Relaxed structures from a DFT study of adsorbed atomic Cl on the (111) surface of Ag (Fm-3m); unreconstructed, with the B step (close-packed, with a triangular microfacet), on the vicinal (332) surface with terraces 13.2 Å wide, one Cl per 8.6 Å of step

They can include metastable forms, forms that only their symmetry keeps from distorting, and reference structures, such as a clean host or a free molecule. Many lattices were held, and may come from another functional.

A slab (27 Ag atoms), relaxed in PBEsol with the first 13 atoms held:
27
Lattice="2.8675 0 0 0 13.4499 0 0 0 25.2" pbc="T T F"
Ag 1.434 8.559 5.48
Ag 0 11.004 5.912
Ag 1.434 0 6.345
Ag 0 2.445 6.777
Ag 1.434 4.891 7.209
Ag 0 7.336 7.642
Ag 1.434 9.782 8.074
Ag 0 12.227 8.506
Ag 1.434 1.223 8.939
Ag 0 3.668 9.371
Ag 1.434 6.114 9.803
Ag 0 8.559 10.235
Ag 1.434 11.004 10.668
Ag 0 0 11.077
Ag 1.434 2.453 11.502
Ag 0 4.908 11.938
Ag 1.434 7.333 12.39
Ag 0 9.767 12.811
Ag 1.434 12.216 13.22
Ag 0 1.216 13.637
Ag 1.434 3.682 14.05
Ag 0 6.182 14.584
Ag 1.434 8.591 15.005
Ag 0 11.011 15.388
Ag 1.434 13.427 15.798
Ag 0 2.391 16.208
Ag 1.434 4.799 16.566

A slab (81 Ag and 1 Cl atoms), relaxed in PBEsol with the first 39 atoms held:
82
Lattice="8.6026 0 0 0 13.4499 0 0 0 25.2" pbc="T T F"
Ag 1.434 8.559 5.48
Ag 4.301 8.559 5.48
Ag 7.169 8.559 5.48
Ag 0 11.004 5.912
Ag 2.868 11.004 5.912
Ag 5.735 11.004 5.912
Ag 1.434 0 6.345
Ag 4.301 0 6.345
Ag 7.169 0 6.345
Ag 0 2.445 6.777
Ag 2.868 2.445 6.777
Ag 5.735 2.445 6.777
Ag 1.434 4.891 7.209
Ag 4.301 4.891 7.209
Ag 7.169 4.891 7.209
Ag 0 7.336 7.642
Ag 2.868 7.336 7.642
Ag 5.735 7.336 7.642
Ag 1.434 9.782 8.074
Ag 4.301 9.782 8.074
Ag 7.169 9.782 8.074
Ag 0 12.227 8.506
Ag 2.868 12.227 8.506
Ag 5.735 12.227 8.506
Ag 1.434 1.223 8.939
Ag 4.301 1.223 8.939
Ag 7.169 1.223 8.939
Ag 0 3.668 9.371
Ag 2.868 3.668 9.371
Ag 5.735 3.668 9.371
Ag 1.434 6.114 9.803
Ag 4.301 6.114 9.803
Ag 7.169 6.114 9.803
Ag 0 8.559 10.235
Ag 2.868 8.559 10.235
Ag 5.735 8.559 10.235
Ag 1.434 11.004 10.668
Ag 4.301 11.004 10.668
Ag 7.169 11.004 10.668
Ag 0 13.448 11.078
Ag 2.866 13.447 11.077
Ag 5.737 13.447 11.077
Ag 1.431 2.446 11.496
Ag 4.301 2.431 11.518
Ag 7.171 2.446 11.496
Ag 0 4.892 11.931
Ag 2.868 4.893 11.928
Ag 5.735 4.893 11.928
Ag 1.431 7.32 12.376
Ag 4.301 7.321 12.381
Ag 7.171 7.32 12.376
Ag 0 9.769 12.827
Ag 2.865 9.756 12.802
Ag 5.738 9.756 12.802
Ag 1.428 12.214 13.236
Ag 4.301 12.22 13.208
Ag 7.174 12.214 13.236
Ag 0 1.208 13.647
Ag 2.847 1.209 13.656
Ag 5.756 1.209 13.656
Ag 1.437 3.688 14.042
Ag 4.301 3.689 14.041
Ag 7.166 3.688 14.042
Ag 0 6.171 14.564
Ag 2.869 6.171 14.562
Ag 5.734 6.171 14.562
Ag 1.448 8.564 14.977
Ag 4.301 8.571 14.992
Ag 7.155 8.564 14.977
Ag 2.888 10.999 15.35
Ag 5.714 10.999 15.35
Ag 0 10.932 15.393
Ag 1.49 0.019 15.833
Ag 7.113 0.019 15.833
Ag 4.301 13.44 15.776
Ag 0 2.441 16.172
Ag 2.876 2.432 16.198
Ag 5.727 2.432 16.198
Ag 1.437 4.831 16.562
Ag 4.301 4.83 16.56
Ag 7.166 4.831 16.562
Cl 0 12.277 17.585

A slab (81 Ag and 1 Cl atoms), relaxed in PBEsol with the first 39 atoms held:
82
Lattice="8.6026 0 0 0 13.4499 0 0 0 25.2" pbc="T T F"
Ag 1.434 8.559 5.48
Ag 4.301 8.559 5.48
Ag 7.169 8.559 5.48
Ag 0 11.004 5.912
Ag 2.868 11.004 5.912
Ag 5.735 11.004 5.912
Ag 1.434 0 6.345
Ag 4.301 0 6.345
Ag 7.169 0 6.345
Ag 0 2.445 6.777
Ag 2.868 2.445 6.777
Ag 5.735 2.445 6.777
Ag 1.434 4.891 7.209
Ag 4.301 4.891 7.209
Ag 7.169 4.891 7.209
Ag 0 7.336 7.642
Ag 2.868 7.336 7.642
Ag 5.735 7.336 7.642
Ag 1.434 9.782 8.074
Ag 4.301 9.782 8.074
Ag 7.169 9.782 8.074
Ag 0 12.227 8.506
Ag 2.868 12.227 8.506
Ag 5.735 12.227 8.506
Ag 1.434 1.223 8.939
Ag 4.301 1.223 8.939
Ag 7.169 1.223 8.939
Ag 0 3.668 9.371
Ag 2.868 3.668 9.371
Ag 5.735 3.668 9.371
Ag 1.434 6.114 9.803
Ag 4.301 6.114 9.803
Ag 7.169 6.114 9.803
Ag 0 8.559 10.235
Ag 2.868 8.559 10.235
Ag 5.735 8.559 10.235
Ag 1.434 11.004 10.668
Ag 4.301 11.004 10.668
Ag 7.169 11.004 10.668
Ag 2.869 0.005 11.086
Ag 8.601 0.005 11.086
Ag 5.735 13.448 11.075
Ag 1.434 2.449 11.513
Ag 4.3 2.447 11.503
Ag 7.17 2.447 11.503
Ag 0.003 4.894 11.934
Ag 2.864 4.894 11.934
Ag 5.735 4.886 11.941
Ag 1.434 7.324 12.381
Ag 4.297 7.318 12.383
Ag 7.173 7.318 12.383
Ag 5.735 9.749 12.804
Ag 0.001 9.753 12.806
Ag 2.866 9.753 12.806
Ag 1.434 12.212 13.213
Ag 4.3 12.206 13.214
Ag 7.17 12.206 13.214
Ag 5.735 1.211 13.628
Ag 0.002 1.232 13.67
Ag 2.866 1.232 13.67
Ag 1.434 3.687 14.084
Ag 4.284 3.675 14.062
Ag 7.186 3.675 14.062
Ag 0.01 6.172 14.579
Ag 2.858 6.172 14.579
Ag 5.735 6.183 14.55
Ag 1.434 8.585 14.998
Ag 4.3 8.582 14.99
Ag 7.17 8.582 14.99
Ag 2.87 10.998 15.381
Ag 5.735 10.998 15.378
Ag 8.6 10.998 15.381
Ag 1.434 13.399 15.779
Ag 4.306 13.41 15.787
Ag 7.164 13.41 15.787
Ag 5.735 2.386 16.183
Ag 2.902 2.366 16.258
Ag 8.568 2.366 16.258
Ag 4.326 4.827 16.547
Ag 7.144 4.827 16.547
Ag 1.434 4.879 16.594
Cl 1.434 3.02 18.347

A slab (81 Ag and 1 Cl atoms), relaxed in PBEsol with the first 39 atoms held:
82
Lattice="8.6026 0 0 0 13.4499 0 0 0 25.2" pbc="T T F"
Ag 1.434 8.559 5.48
Ag 4.301 8.559 5.48
Ag 7.169 8.559 5.48
Ag 0 11.004 5.912
Ag 2.868 11.004 5.912
Ag 5.735 11.004 5.912
Ag 1.434 0 6.345
Ag 4.301 0 6.345
Ag 7.169 0 6.345
Ag 0 2.445 6.777
Ag 2.868 2.445 6.777
Ag 5.735 2.445 6.777
Ag 1.434 4.891 7.209
Ag 4.301 4.891 7.209
Ag 7.169 4.891 7.209
Ag 0 7.336 7.642
Ag 2.868 7.336 7.642
Ag 5.735 7.336 7.642
Ag 1.434 9.782 8.074
Ag 4.301 9.782 8.074
Ag 7.169 9.782 8.074
Ag 0 12.227 8.506
Ag 2.868 12.227 8.506
Ag 5.735 12.227 8.506
Ag 1.434 1.223 8.939
Ag 4.301 1.223 8.939
Ag 7.169 1.223 8.939
Ag 0 3.668 9.371
Ag 2.868 3.668 9.371
Ag 5.735 3.668 9.371
Ag 1.434 6.114 9.803
Ag 4.301 6.114 9.803
Ag 7.169 6.114 9.803
Ag 0 8.559 10.235
Ag 2.868 8.559 10.235
Ag 5.735 8.559 10.235
Ag 1.434 11.004 10.668
Ag 4.301 11.004 10.668
Ag 7.169 11.004 10.668
Ag 5.735 -0.001 11.076
Ag 2.869 13.446 11.073
Ag 8.602 13.446 11.073
Ag 1.434 2.445 11.509
Ag 4.301 2.446 11.503
Ag 7.17 2.446 11.503
Ag 0.004 4.892 11.93
Ag 2.863 4.892 11.93
Ag 5.735 4.895 11.932
Ag 1.434 7.332 12.397
Ag 4.302 7.329 12.377
Ag 7.168 7.329 12.377
Ag 0.014 9.749 12.829
Ag 2.854 9.749 12.829
Ag 5.735 9.767 12.798
Ag 1.434 12.213 13.217
Ag 4.303 12.213 13.215
Ag 7.167 12.213 13.215
Ag 0.001 1.209 13.634
Ag 2.866 1.209 13.634
Ag 5.735 1.216 13.638
Ag 1.434 3.69 14.073
Ag 4.301 3.673 14.051
Ag 7.17 3.673 14.051
Ag 2.893 6.152 14.523
Ag 8.577 6.152 14.523
Ag 5.735 6.179 14.567
Ag 4.313 8.598 14.975
Ag 7.157 8.598 14.975
Ag 1.434 8.584 15.069
Ag 2.873 11.025 15.376
Ag 5.735 11.025 15.381
Ag 8.597 11.025 15.376
Ag 1.434 13.432 15.799
Ag 4.297 13.439 15.795
Ag 7.174 13.439 15.795
Ag 0.011 2.408 16.201
Ag 2.856 2.408 16.201
Ag 5.735 2.383 16.21
Ag 1.434 4.824 16.609
Ag 4.317 4.792 16.554
Ag 7.153 4.792 16.554
Cl 1.434 7.227 17.271

A slab (81 Ag and 1 Cl atoms), relaxed in PBEsol with the first 39 atoms held:
82
Lattice="8.6026 0 0 0 13.4499 0 0 0 25.2" pbc="T T F"
Ag 1.434 8.559 5.48
Ag 4.301 8.559 5.48
Ag 7.169 8.559 5.48
Ag 0 11.004 5.912
Ag 2.868 11.004 5.912
Ag 5.735 11.004 5.912
Ag 1.434 0 6.345
Ag 4.301 0 6.345
Ag 7.169 0 6.345
Ag 0 2.445 6.777
Ag 2.868 2.445 6.777
Ag 5.735 2.445 6.777
Ag 1.434 4.891 7.209
Ag 4.301 4.891 7.209
Ag 7.169 4.891 7.209
Ag 0 7.336 7.642
Ag 2.868 7.336 7.642
Ag 5.735 7.336 7.642
Ag 1.434 9.782 8.074
Ag 4.301 9.782 8.074
Ag 7.169 9.782 8.074
Ag 0 12.227 8.506
Ag 2.868 12.227 8.506
Ag 5.735 12.227 8.506
Ag 1.434 1.223 8.939
Ag 4.301 1.223 8.939
Ag 7.169 1.223 8.939
Ag 0 3.668 9.371
Ag 2.868 3.668 9.371
Ag 5.735 3.668 9.371
Ag 1.434 6.114 9.803
Ag 4.301 6.114 9.803
Ag 7.169 6.114 9.803
Ag 0 8.559 10.235
Ag 2.868 8.559 10.235
Ag 5.735 8.559 10.235
Ag 1.434 11.004 10.668
Ag 4.301 11.004 10.668
Ag 7.169 11.004 10.668
Ag 0 0.006 11.093
Ag 2.866 13.447 11.076
Ag 5.737 13.447 11.076
Ag 1.43 2.45 11.512
Ag 4.301 2.444 11.501
Ag 7.172 2.45 11.512
Ag 0 4.895 11.937
Ag 2.866 4.893 11.933
Ag 5.736 4.893 11.933
Ag 1.434 7.321 12.382
Ag 4.301 7.31 12.393
Ag 7.169 7.321 12.382
Ag 0 9.754 12.808
Ag 2.867 9.752 12.806
Ag 5.736 9.752 12.806
Ag 1.431 12.209 13.219
Ag 4.301 12.205 13.217
Ag 7.172 12.209 13.219
Ag 2.864 1.211 13.634
Ag 5.739 1.211 13.634
Ag 0 1.242 13.682
Ag 4.301 3.677 14.04
Ag 1.428 3.696 14.083
Ag 7.175 3.696 14.083
Ag 0 6.171 14.574
Ag 2.857 6.17 14.575
Ag 5.746 6.17 14.575
Ag 1.433 8.582 14.994
Ag 4.301 8.582 14.986
Ag 7.169 8.582 14.994
Ag 0 11.002 15.386
Ag 2.866 11.001 15.38
Ag 5.737 11.001 15.38
Ag 1.437 13.412 15.797
Ag 4.301 13.41 15.793
Ag 7.165 13.412 15.797
Ag 2.88 2.379 16.179
Ag 5.723 2.379 16.179
Ag 0 2.359 16.26
Ag 4.301 4.792 16.54
Ag 1.501 4.86 16.61
Ag 7.102 4.86 16.61
Cl 0 3.991 18.447

A slab (81 Ag and 1 Cl atoms), relaxed in PBEsol with the first 39 atoms held:
82
Lattice="8.6026 0 0 0 13.4499 0 0 0 25.2" pbc="T T F"
Ag 1.434 8.559 5.48
Ag 4.301 8.559 5.48
Ag 7.169 8.559 5.48
Ag 0 11.004 5.912
Ag 2.868 11.004 5.912
Ag 5.735 11.004 5.912
Ag 1.434 0 6.345
Ag 4.301 0 6.345
Ag 7.169 0 6.345
Ag 0 2.445 6.777
Ag 2.868 2.445 6.777
Ag 5.735 2.445 6.777
Ag 1.434 4.891 7.209
Ag 4.301 4.891 7.209
Ag 7.169 4.891 7.209
Ag 0 7.336 7.642
Ag 2.868 7.336 7.642
Ag 5.735 7.336 7.642
Ag 1.434 9.782 8.074
Ag 4.301 9.782 8.074
Ag 7.169 9.782 8.074
Ag 0 12.227 8.506
Ag 2.868 12.227 8.506
Ag 5.735 12.227 8.506
Ag 1.434 1.223 8.939
Ag 4.301 1.223 8.939
Ag 7.169 1.223 8.939
Ag 0 3.668 9.371
Ag 2.868 3.668 9.371
Ag 5.735 3.668 9.371
Ag 1.434 6.114 9.803
Ag 4.301 6.114 9.803
Ag 7.169 6.114 9.803
Ag 0 8.559 10.235
Ag 2.868 8.559 10.235
Ag 5.735 8.559 10.235
Ag 1.434 11.004 10.668
Ag 4.301 11.004 10.668
Ag 7.169 11.004 10.668
Ag 0 -0.001 11.069
Ag 2.866 13.443 11.078
Ag 5.736 13.443 11.078
Ag 1.432 2.443 11.503
Ag 4.301 2.444 11.504
Ag 7.17 2.443 11.503
Ag 0 4.898 11.931
Ag 2.867 4.897 11.932
Ag 5.735 4.897 11.932
Ag 1.432 7.326 12.387
Ag 4.301 7.323 12.38
Ag 7.17 7.326 12.387
Ag 0 9.762 12.81
Ag 2.863 9.761 12.814
Ag 5.74 9.761 12.814
Ag 1.431 12.209 13.222
Ag 4.301 12.209 13.223
Ag 7.171 12.209 13.222
Ag 0 1.207 13.645
Ag 2.865 1.213 13.639
Ag 5.738 1.213 13.639
Ag 1.433 3.685 14.045
Ag 4.301 3.681 14.047
Ag 7.169 3.685 14.045
Ag 0 6.176 14.566
Ag 2.869 6.174 14.567
Ag 5.734 6.174 14.567
Ag 1.444 8.575 14.99
Ag 4.301 8.585 14.989
Ag 7.158 8.575 14.99
Ag 0 11.018 15.348
Ag 2.884 11.013 15.383
Ag 5.718 11.013 15.383
Ag 1.443 0.002 15.798
Ag 7.16 0.002 15.798
Ag 4.301 13.438 15.793
Ag 0 2.406 16.201
Ag 2.869 2.404 16.2
Ag 5.734 2.404 16.2
Ag 1.433 4.811 16.558
Ag 4.301 4.809 16.557
Ag 7.169 4.811 16.558
Cl 0 10.614 17.685

A slab (81 Ag and 1 Cl atoms), relaxed in PBEsol with the first 39 atoms held:
82
Lattice="8.6026 0 0 0 13.4499 0 0 0 25.2" pbc="T T F"
Ag 1.434 8.559 5.48
Ag 4.301 8.559 5.48
Ag 7.169 8.559 5.48
Ag 0 11.004 5.912
Ag 2.868 11.004 5.912
Ag 5.735 11.004 5.912
Ag 1.434 0 6.345
Ag 4.301 0 6.345
Ag 7.169 0 6.345
Ag 0 2.445 6.777
Ag 2.868 2.445 6.777
Ag 5.735 2.445 6.777
Ag 1.434 4.891 7.209
Ag 4.301 4.891 7.209
Ag 7.169 4.891 7.209
Ag 0 7.336 7.642
Ag 2.868 7.336 7.642
Ag 5.735 7.336 7.642
Ag 1.434 9.782 8.074
Ag 4.301 9.782 8.074
Ag 7.169 9.782 8.074
Ag 0 12.227 8.506
Ag 2.868 12.227 8.506
Ag 5.735 12.227 8.506
Ag 1.434 1.223 8.939
Ag 4.301 1.223 8.939
Ag 7.169 1.223 8.939
Ag 0 3.668 9.371
Ag 2.868 3.668 9.371
Ag 5.735 3.668 9.371
Ag 1.434 6.114 9.803
Ag 4.301 6.114 9.803
Ag 7.169 6.114 9.803
Ag 0 8.559 10.235
Ag 2.868 8.559 10.235
Ag 5.735 8.559 10.235
Ag 1.434 11.004 10.668
Ag 4.301 11.004 10.668
Ag 7.169 11.004 10.668
Ag -0.001 0.001 11.077
Ag 2.868 0.001 11.077
Ag 5.735 -0.001 11.078
Ag 1.434 2.456 11.513
Ag 4.3 2.453 11.511
Ag 7.17 2.453 11.511
Ag 0 4.894 11.932
Ag 2.867 4.894 11.932
Ag 5.735 4.895 11.941
Ag 1.434 7.327 12.382
Ag 4.305 7.322 12.385
Ag 7.165 7.322 12.385
Ag 2.869 9.76 12.806
Ag 5.735 9.761 12.805
Ag 8.601 9.76 12.806
Ag 1.434 12.212 13.219
Ag 4.302 12.214 13.22
Ag 7.168 12.214 13.22
Ag 0.001 1.22 13.635
Ag 2.867 1.22 13.635
Ag 5.735 1.224 13.64
Ag 1.434 3.71 14.085
Ag 4.295 3.702 14.072
Ag 7.175 3.702 14.072
Ag 0 6.177 14.56
Ag 2.867 6.177 14.56
Ag 5.735 6.179 14.593
Ag 1.434 8.594 14.986
Ag 4.302 8.591 14.988
Ag 7.169 8.591 14.988
Ag 2.869 11.01 15.384
Ag 5.735 11.009 15.384
Ag 8.601 11.01 15.384
Ag 1.434 13.42 15.795
Ag 4.305 13.427 15.796
Ag 7.165 13.427 15.796
Ag 2.874 2.38 16.186
Ag 5.735 2.405 16.204
Ag 8.596 2.38 16.186
Ag 1.434 4.793 16.598
Ag 4.296 4.819 16.597
Ag 7.174 4.819 16.597
Cl 1.434 5.621 18.77

A slab (81 Ag and 1 Cl atoms), relaxed in PBEsol with the first 39 atoms held:
82
Lattice="8.6026 0 0 0 13.4499 0 0 0 25.2" pbc="T T F"
Ag 1.434 8.559 5.48
Ag 4.301 8.559 5.48
Ag 7.169 8.559 5.48
Ag 0 11.004 5.912
Ag 2.868 11.004 5.912
Ag 5.735 11.004 5.912
Ag 1.434 0 6.345
Ag 4.301 0 6.345
Ag 7.169 0 6.345
Ag 0 2.445 6.777
Ag 2.868 2.445 6.777
Ag 5.735 2.445 6.777
Ag 1.434 4.891 7.209
Ag 4.301 4.891 7.209
Ag 7.169 4.891 7.209
Ag 0 7.336 7.642
Ag 2.868 7.336 7.642
Ag 5.735 7.336 7.642
Ag 1.434 9.782 8.074
Ag 4.301 9.782 8.074
Ag 7.169 9.782 8.074
Ag 0 12.227 8.506
Ag 2.868 12.227 8.506
Ag 5.735 12.227 8.506
Ag 1.434 1.223 8.939
Ag 4.301 1.223 8.939
Ag 7.169 1.223 8.939
Ag 0 3.668 9.371
Ag 2.868 3.668 9.371
Ag 5.735 3.668 9.371
Ag 1.434 6.114 9.803
Ag 4.301 6.114 9.803
Ag 7.169 6.114 9.803
Ag 0 8.559 10.235
Ag 2.868 8.559 10.235
Ag 5.735 8.559 10.235
Ag 1.434 11.004 10.668
Ag 4.301 11.004 10.668
Ag 7.169 11.004 10.668
Ag 0 0.003 11.079
Ag 2.867 13.448 11.076
Ag 5.736 13.448 11.076
Ag 4.301 2.449 11.504
Ag 1.434 2.456 11.512
Ag 7.168 2.456 11.512
Ag 0 4.892 11.941
Ag 2.867 4.897 11.932
Ag 5.736 4.897 11.932
Ag 1.434 7.325 12.382
Ag 4.301 7.319 12.387
Ag 7.168 7.325 12.382
Ag 0 9.762 12.807
Ag 2.867 9.759 12.804
Ag 5.736 9.759 12.804
Ag 1.433 12.215 13.219
Ag 4.301 12.211 13.218
Ag 7.17 12.215 13.219
Ag 0 1.23 13.639
Ag 2.866 1.216 13.635
Ag 5.736 1.216 13.635
Ag 4.301 3.684 14.044
Ag 1.438 3.713 14.095
Ag 7.164 3.713 14.095
Ag 0 6.175 14.562
Ag 2.861 6.173 14.574
Ag 5.742 6.173 14.574
Ag 1.434 8.592 14.987
Ag 4.301 8.586 14.987
Ag 7.169 8.592 14.987
Ag 0 11.011 15.383
Ag 2.868 11.009 15.38
Ag 5.735 11.009 15.38
Ag 1.435 13.423 15.797
Ag 4.301 13.426 15.793
Ag 7.167 13.423 15.797
Ag 0 2.384 16.183
Ag 2.866 2.39 16.19
Ag 5.736 2.39 16.19
Ag 4.301 4.792 16.541
Ag 1.474 4.832 16.644
Ag 7.129 4.832 16.644
Cl 0 5.414 18.523

A slab (81 Ag and 1 Cl atoms), relaxed in PBEsol with the first 39 atoms held:
82
Lattice="8.6026 0 0 0 13.4499 0 0 0 25.2" pbc="T T F"
Ag 1.434 8.559 5.48
Ag 4.301 8.559 5.48
Ag 7.169 8.559 5.48
Ag 0 11.004 5.912
Ag 2.868 11.004 5.912
Ag 5.735 11.004 5.912
Ag 1.434 0 6.345
Ag 4.301 0 6.345
Ag 7.169 0 6.345
Ag 0 2.445 6.777
Ag 2.868 2.445 6.777
Ag 5.735 2.445 6.777
Ag 1.434 4.891 7.209
Ag 4.301 4.891 7.209
Ag 7.169 4.891 7.209
Ag 0 7.336 7.642
Ag 2.868 7.336 7.642
Ag 5.735 7.336 7.642
Ag 1.434 9.782 8.074
Ag 4.301 9.782 8.074
Ag 7.169 9.782 8.074
Ag 0 12.227 8.506
Ag 2.868 12.227 8.506
Ag 5.735 12.227 8.506
Ag 1.434 1.223 8.939
Ag 4.301 1.223 8.939
Ag 7.169 1.223 8.939
Ag 0 3.668 9.371
Ag 2.868 3.668 9.371
Ag 5.735 3.668 9.371
Ag 1.434 6.114 9.803
Ag 4.301 6.114 9.803
Ag 7.169 6.114 9.803
Ag 0 8.559 10.235
Ag 2.868 8.559 10.235
Ag 5.735 8.559 10.235
Ag 1.434 11.004 10.668
Ag 4.301 11.004 10.668
Ag 7.169 11.004 10.668
Ag 0.003 13.445 11.076
Ag 2.865 13.445 11.076
Ag 5.735 13.436 11.082
Ag 1.434 2.44 11.5
Ag 4.297 2.437 11.502
Ag 7.174 2.437 11.502
Ag 0 4.891 11.929
Ag 2.868 4.891 11.929
Ag 5.735 4.89 11.926
Ag 1.434 7.318 12.377
Ag 4.301 7.316 12.378
Ag 7.169 7.316 12.378
Ag 0.001 9.762 12.82
Ag 2.866 9.762 12.82
Ag 5.735 9.751 12.8
Ag 1.434 12.202 13.24
Ag 4.289 12.202 13.226
Ag 7.182 12.202 13.226
Ag 0.011 1.201 13.649
Ag 2.857 1.201 13.649
Ag 5.735 1.213 13.626
Ag 1.434 3.681 14.042
Ag 4.303 3.677 14.04
Ag 7.167 3.677 14.04
Ag 2.87 6.161 14.562
Ag 5.735 6.163 14.56
Ag 8.6 6.161 14.562
Ag 1.434 8.553 14.961
Ag 4.309 8.563 14.977
Ag 7.161 8.563 14.977
Ag 2.913 10.972 15.402
Ag 5.735 10.998 15.365
Ag 8.558 10.972 15.402
Ag 1.434 0.031 15.831
Ag 4.322 13.445 15.775
Ag 7.148 13.445 15.775
Ag 2.876 2.416 16.196
Ag 5.735 2.408 16.2
Ag 8.594 2.416 16.196
Ag 1.434 4.811 16.559
Ag 4.302 4.811 16.557
Ag 7.168 4.811 16.557
Cl 1.434 11.485 17.476

A slab (81 Ag and 1 Cl atoms), relaxed in PBEsol with the first 39 atoms held:
82
Lattice="8.6026 0 0 0 13.4499 0 0 0 25.2" pbc="T T F"
Ag 1.434 8.559 5.48
Ag 4.301 8.559 5.48
Ag 7.169 8.559 5.48
Ag 0 11.004 5.912
Ag 2.868 11.004 5.912
Ag 5.735 11.004 5.912
Ag 1.434 0 6.345
Ag 4.301 0 6.345
Ag 7.169 0 6.345
Ag 0 2.445 6.777
Ag 2.868 2.445 6.777
Ag 5.735 2.445 6.777
Ag 1.434 4.891 7.209
Ag 4.301 4.891 7.209
Ag 7.169 4.891 7.209
Ag 0 7.336 7.642
Ag 2.868 7.336 7.642
Ag 5.735 7.336 7.642
Ag 1.434 9.782 8.074
Ag 4.301 9.782 8.074
Ag 7.169 9.782 8.074
Ag 0 12.227 8.506
Ag 2.868 12.227 8.506
Ag 5.735 12.227 8.506
Ag 1.434 1.223 8.939
Ag 4.301 1.223 8.939
Ag 7.169 1.223 8.939
Ag 0 3.668 9.371
Ag 2.868 3.668 9.371
Ag 5.735 3.668 9.371
Ag 1.434 6.114 9.803
Ag 4.301 6.114 9.803
Ag 7.169 6.114 9.803
Ag 0 8.559 10.235
Ag 2.868 8.559 10.235
Ag 5.735 8.559 10.235
Ag 1.434 11.004 10.668
Ag 4.301 11.004 10.668
Ag 7.169 11.004 10.668
Ag 0.001 0 11.076
Ag 2.868 0.002 11.081
Ag 5.734 0 11.076
Ag 7.169 2.45 11.507
Ag 1.432 2.455 11.514
Ag 4.303 2.455 11.514
Ag 0 4.896 11.935
Ag 2.868 4.892 11.942
Ag 5.735 4.896 11.935
Ag 1.433 7.324 12.384
Ag 4.302 7.324 12.384
Ag 7.169 7.316 12.39
Ag 0 9.759 12.805
Ag 2.868 9.761 12.805
Ag 5.735 9.759 12.805
Ag 1.436 12.216 13.219
Ag 4.299 12.216 13.219
Ag 7.169 12.21 13.218
Ag 0 1.217 13.635
Ag 2.868 1.23 13.642
Ag 5.735 1.217 13.635
Ag 7.169 3.684 14.048
Ag 1.43 3.713 14.097
Ag 4.305 3.713 14.097
Ag 0.007 6.171 14.578
Ag 2.868 6.174 14.567
Ag 5.728 6.171 14.578
Ag 1.433 8.591 14.989
Ag 4.302 8.591 14.989
Ag 7.169 8.585 14.987
Ag 0.001 11.009 15.381
Ag 2.868 11.01 15.383
Ag 5.734 11.009 15.381
Ag 1.432 13.422 15.797
Ag 4.303 13.422 15.797
Ag 7.169 13.424 15.795
Ag 0.001 2.385 16.191
Ag 2.868 2.379 16.191
Ag 5.734 2.385 16.191
Ag 7.169 4.788 16.548
Ag 1.392 4.827 16.645
Ag 4.343 4.827 16.645
Cl 2.868 5.308 18.551
